Relaxed surfaces of OsIr2 (Cmcm)

Miller indices refer to the conventional cell with roughly a = 8.2 Å, b = 4.7 Å, c = 8.8 Å. A slab's termination, or an adsorbate's site, needn't be the most stable one. Unless it was free, the lattice is the bulk crystal's, which may come from another functional.

A (001) slab (8 Ir and 4 Os atoms), relaxed in RPBE with the first 6 atoms held:
12
Lattice="4.7626 0 0 2.3794 4.1257 0 0 0 21.0616" pbc="T T F"
Os 4.751 0.021 6.04
Ir 2.396 1.376 5.987
Ir 4.753 2.737 5.987
Ir 1.581 0 8.167
Os 3.967 1.377 8.167
Ir 1.59 2.756 8.167
Ir 2.401 1.39 10.372
Ir 4.739 2.74 10.372
Os 2.381 4.123 10.397
Os 3.167 2.762 12.531
Ir 3.188 0.003 12.57
Ir 5.547 1.365 12.57

A (001) slab (8 Ir and 4 Os atoms), relaxed in RPBE with the first 6 atoms held:
12
Lattice="4.7626 0 0 2.3794 4.1257 0 0 0 21.0616" pbc="T T F"
Ir 3.19 0.001 5.98
Ir 5.547 1.363 5.98
Os 3.167 2.762 6.018
Os 0 0 8.167
Ir 2.407 1.39 8.167
Ir 4.735 2.735 8.167
Os 3.96 1.389 10.408
Ir 1.589 2.748 10.366
Ir 3.968 4.123 10.366
Os 4.751 0.019 12.505
Ir 2.396 1.374 12.566
Ir 4.755 2.736 12.566

A (001) slab with N added as an adsorbate (24 Ir, 1 N and 12 Os atoms), relaxed in RPBE with the first 18 atoms held:
37
Lattice="7.142 4.1257 0 -0.0039 8.2514 0 0 0 21.0616" pbc="T T F"
Os 2.367 4.146 6.04
Os 7.13 4.146 6.04
Ir 0.013 5.501 5.987
Ir 4.776 5.501 5.987
Ir 2.37 6.863 5.987
Ir 7.132 6.863 5.987
Os 4.747 8.272 6.04
Ir 2.393 9.627 5.987
Ir 4.749 10.988 5.987
Ir 1.59 2.756 8.167
Ir 3.96 4.126 8.167
Os 1.584 5.503 8.167
Os 6.347 5.503 8.167
Ir 3.969 6.882 8.167
Ir 1.577 8.251 8.167
Ir 6.339 8.251 8.167
Os 3.963 9.628 8.167
Ir 6.349 11.008 8.167
Ir 2.392 9.633 10.325
Os 2.368 4.095 10.406
Ir 0.018 5.515 10.35
Ir 4.78 5.509 10.365
Ir 7.128 6.85 10.383
Ir 2.36 6.876 10.378
Os 0.023 8.256 10.416
Os 4.738 8.258 10.413
Ir 4.718 10.976 10.377
Os 0.75 6.826 12.519
Os 5.544 6.893 12.536
Ir 0.723 1.386 12.631
Os 3.232 2.836 12.583
Ir 5.58 4.122 12.58
Ir 0.773 4.178 12.56
Ir 3.154 5.496 12.585
Ir 3.209 8.193 12.636
Ir 5.59 9.617 12.563
N 2.425 1.458 13.653

A (001) slab with N added as an adsorbate (24 Ir, 1 N and 12 Os atoms), relaxed in RPBE with the first 18 atoms held:
37
Lattice="7.142 4.1257 0 -0.0039 8.2514 0 0 0 21.0616" pbc="T T F"
Ir 0.785 1.363 5.98
Os 3.167 2.762 6.018
Ir 0.806 4.127 5.98
Ir 5.569 4.127 5.98
Ir 3.164 5.489 5.98
Os 0.784 6.888 6.018
Os 5.546 6.888 6.018
Ir 3.186 8.253 5.98
Ir 5.543 9.615 5.98
Os 0 0 8.167
Ir 2.407 1.39 8.167
Ir 4.735 2.735 8.167
Os 2.379 4.126 8.167
Ir 0.023 5.516 8.167
Ir 4.786 5.516 8.167
Ir 2.352 6.861 8.167
Ir 7.115 6.861 8.167
Os 4.759 8.251 8.167
Ir 1.563 8.251 10.333
Ir 6.342 8.251 10.345
Ir 1.6 2.736 10.386
Ir 3.965 4.125 10.362
Os 1.591 5.537 10.429
Os 6.342 5.491 10.422
Ir 3.942 6.87 10.387
Os 3.928 9.646 10.426
Ir 6.342 11.022 10.383
Os 2.352 4.146 12.521
Ir 7.101 6.916 12.549
Os 4.81 8.268 12.495
Ir 2.404 1.448 12.641
Os 7.032 4.122 12.586
Ir 4.766 5.517 12.581
Ir 2.407 6.82 12.648
Ir 7.128 9.585 12.556
Ir 4.747 10.97 12.585
N 1.471 8.262 13.666

A (001) slab with N added as an adsorbate (24 Ir, 1 N and 12 Os atoms), relaxed in RPBE with the first 18 atoms held:
37
Lattice="7.142 4.1257 0 -0.0039 8.2514 0 0 0 21.0616" pbc="T T F"
Os 2.367 4.146 6.04
Os 7.13 4.146 6.04
Ir 0.013 5.501 5.987
Ir 4.776 5.501 5.987
Ir 2.37 6.863 5.987
Ir 7.132 6.863 5.987
Os 4.747 8.272 6.04
Ir 2.393 9.627 5.987
Ir 4.749 10.988 5.987
Ir 1.59 2.756 8.167
Ir 3.96 4.126 8.167
Os 1.584 5.503 8.167
Os 6.347 5.503 8.167
Ir 3.969 6.882 8.167
Ir 1.577 8.251 8.167
Ir 6.339 8.251 8.167
Os 3.963 9.628 8.167
Ir 6.349 11.008 8.167
Os 2.382 4.122 10.332
Ir 2.395 1.412 10.379
Ir 4.723 2.757 10.379
Ir 0.034 5.507 10.381
Ir 4.767 5.505 10.378
Ir 2.354 6.848 10.381
Ir 7.134 6.872 10.378
Os -0.001 8.246 10.389
Os 4.761 8.248 10.387
Os 0.758 6.933 12.525
Os 5.549 6.884 12.534
Ir 0.768 1.32 12.558
Os 3.215 2.679 12.588
Ir 0.743 4.122 12.635
Ir 5.614 4.119 12.558
Ir 3.2 5.541 12.635
Ir 3.185 8.244 12.581
Ir 5.551 9.611 12.581
N 2.425 4.047 13.681

A (001) slab with O added as an adsorbate (24 Ir, 1 O and 12 Os atoms), relaxed in RPBE with the first 18 atoms held:
37
Lattice="7.142 4.1257 0 -0.0039 8.2514 0 0 0 21.0616" pbc="T T F"
Os 2.367 4.146 6.04
Os 7.13 4.146 6.04
Ir 0.013 5.501 5.987
Ir 4.776 5.501 5.987
Ir 2.37 6.863 5.987
Ir 7.132 6.863 5.987
Os 4.747 8.272 6.04
Ir 2.393 9.627 5.987
Ir 4.749 10.988 5.987
Ir 1.59 2.756 8.167
Ir 3.96 4.126 8.167
Os 1.584 5.503 8.167
Os 6.347 5.503 8.167
Ir 3.969 6.882 8.167
Ir 1.577 8.251 8.167
Ir 6.339 8.251 8.167
Os 3.963 9.628 8.167
Ir 6.349 11.008 8.167
Ir 4.746 2.741 10.337
Os 2.409 4.117 10.41
Ir 0.004 5.516 10.384
Ir 4.791 5.504 10.376
Ir 2.354 6.865 10.352
Ir 7.123 6.862 10.357
Os 4.76 8.261 10.404
Ir 2.421 9.65 10.381
Os 7.116 12.353 10.42
Os 0.831 6.886 12.523
Os 5.544 6.892 12.529
Ir 0.793 1.356 12.568
Os 3.07 2.742 12.589
Ir 0.814 4.132 12.575
Ir 5.588 4.204 12.629
Ir 3.142 5.533 12.566
Ir 3.173 8.221 12.563
Ir 5.587 9.552 12.636
O 4.645 2.762 13.805

A (001) slab with O added as an adsorbate (24 Ir, 1 O and 12 Os atoms), relaxed in RPBE with the first 18 atoms held:
37
Lattice="7.142 4.1257 0 -0.0039 8.2514 0 0 0 21.0616" pbc="T T F"
Os 2.367 4.146 6.04
Os 7.13 4.146 6.04
Ir 0.013 5.501 5.987
Ir 4.776 5.501 5.987
Ir 2.37 6.863 5.987
Ir 7.132 6.863 5.987
Os 4.747 8.272 6.04
Ir 2.393 9.627 5.987
Ir 4.749 10.988 5.987
Ir 1.59 2.756 8.167
Ir 3.96 4.126 8.167
Os 1.584 5.503 8.167
Os 6.347 5.503 8.167
Ir 3.969 6.882 8.167
Ir 1.577 8.251 8.167
Ir 6.339 8.251 8.167
Os 3.963 9.628 8.167
Ir 6.349 11.008 8.167
Ir 2.403 1.401 10.372
Os 2.388 4.105 10.388
Ir 0.022 5.494 10.383
Ir 4.787 5.513 10.366
Ir 2.347 6.862 10.372
Ir 7.127 6.86 10.372
Os 0.011 8.255 10.406
Os 4.767 8.255 10.405
Ir 4.736 10.982 10.354
Os 0.771 6.888 12.52
Os 5.49 6.892 12.529
Os 3.198 2.791 12.61
Ir 5.548 4.115 12.551
Ir 0.79 4.18 12.646
Ir 3.192 5.529 12.565
Ir 3.194 8.217 12.573
Ir 5.518 9.612 12.554
Ir 0.748 1.298 12.665
O 1.675 2.747 13.896

A (001) slab with O added as an adsorbate (24 Ir, 1 O and 12 Os atoms), relaxed in RPBE with the first 18 atoms held:
37
Lattice="7.142 4.1257 0 -0.0039 8.2514 0 0 0 21.0616" pbc="T T F"
Os 2.367 4.146 6.04
Os 7.13 4.146 6.04
Ir 0.013 5.501 5.987
Ir 4.776 5.501 5.987
Ir 2.37 6.863 5.987
Ir 7.132 6.863 5.987
Os 4.747 8.272 6.04
Ir 2.393 9.627 5.987
Ir 4.749 10.988 5.987
Ir 1.59 2.756 8.167
Ir 3.96 4.126 8.167
Os 1.584 5.503 8.167
Os 6.347 5.503 8.167
Ir 3.969 6.882 8.167
Ir 1.577 8.251 8.167
Ir 6.339 8.251 8.167
Os 3.963 9.628 8.167
Ir 6.349 11.008 8.167
Os -0.001 0.001 10.408
Ir 2.411 1.426 10.379
Ir 4.702 2.75 10.379
Os 2.382 4.122 10.371
Ir 0.015 5.523 10.361
Ir 4.773 5.505 10.366
Ir 2.35 6.872 10.361
Ir 7.13 6.867 10.366
Os 4.746 8.274 10.391
Os 0.785 6.885 12.516
Os 5.545 6.891 12.514
Ir 0.758 1.351 12.564
Ir 0.784 4.141 12.554
Ir 5.593 4.144 12.564
Ir 3.163 5.515 12.554
Ir 3.198 8.221 12.565
Ir 5.564 9.588 12.565
Os 3.179 2.742 12.953
O 3.159 2.777 14.661
